Relaxed point defects in IrSi (Pnma)

Each is one defect in a periodic cell, named by the atoms that it adds and removes. Nearby atoms may have rearranged, and its site needn't be the most stable one. Unless it was free, the lattice is the bulk crystal's, which may come from another functional.

Ga in place of one Ir atom (GaIr31Si32), relaxed in r2SCAN:
64
Lattice="5.5415 -6.5006 6.2722 -5.5415 -6.5006 6.2722 -5.5415 -6.5006 -6.2722" pbc="T T T"
Si -4.539 -8.939 -2.743
Si -4.413 -5.68 -2.623
Ir -2.744 -7.321 -1.896
Ir -2.748 -4.038 -1.892
Ir -8.302 -10.518 -1.843
Ir -2.777 -10.452 -1.828
Ir -5.54 -7.291 -1.358
Ir -5.538 -10.541 -1.246
Si -1.933 -12.189 -0.495
Si -7.321 -12.194 -0.437
Si -7.3 -8.885 -0.402
Si -1.734 -8.91 -0.38
Si -1.716 -5.68 -0.439
Si -1.749 -2.459 -0.358
Si -3.764 -7.27 0.344
Si -3.777 -10.505 0.445
Ga 0.036 -12.194 1.039
Ir -5.57 -12.176 1.304
Ir 0.002 -8.911 1.287
Ir -5.537 -8.789 1.281
Ir 0.013 -5.69 1.287
Ir -0.003 -2.454 1.3
Ir -8.474 -12.191 1.784
Ir -2.777 -8.841 1.847
Ir -2.751 -5.691 1.847
Ir -2.656 -12.176 1.854
Si -6.505 -13.87 2.695
Si -1.098 -13.924 2.746
Si -6.516 -10.493 2.695
Si -1.088 -10.445 2.744
Si -0.981 -7.286 2.768
Si -0.98 -4.09 2.769
Si -4.577 -12.171 3.534
Si -4.546 -8.884 3.54
Si 1.006 -8.931 3.52
Si -4.468 -5.699 3.548
Si -4.552 -15.493 3.572
Si 1.021 -5.691 3.604
Ir -2.786 -13.748 4.426
Ir -2.786 -10.592 4.426
Ir -2.759 -7.381 4.426
Ir 2.762 -7.427 4.448
Ir 0.002 -10.567 4.92
Ir -5.532 -13.835 4.969
Ir -5.536 -10.497 4.974
Ir 0.004 -7.343 5.034
Ir -5.542 -17.188 5.073
Ir -5.543 -7.228 5.067
Si -1.759 -12.177 5.895
Si -1.749 -8.985 5.893
Si 1.773 -10.606 6.625
Si -3.692 -16.945 6.654
Si -3.785 -13.769 6.659
Si -3.789 -10.6 6.664
Si -3.692 -7.438 6.655
Si 1.76 -7.365 6.736
Ir 0.011 -12.192 7.554
Ir 0.007 -9.088 7.572
Ir -2.762 -15.344 8.123
Ir -2.761 -9.03 8.131
Ir 2.76 -9.04 8.138
Ir -2.766 -12.185 8.183
Si -1.016 -13.764 9.07
Si -1.01 -10.617 9.076
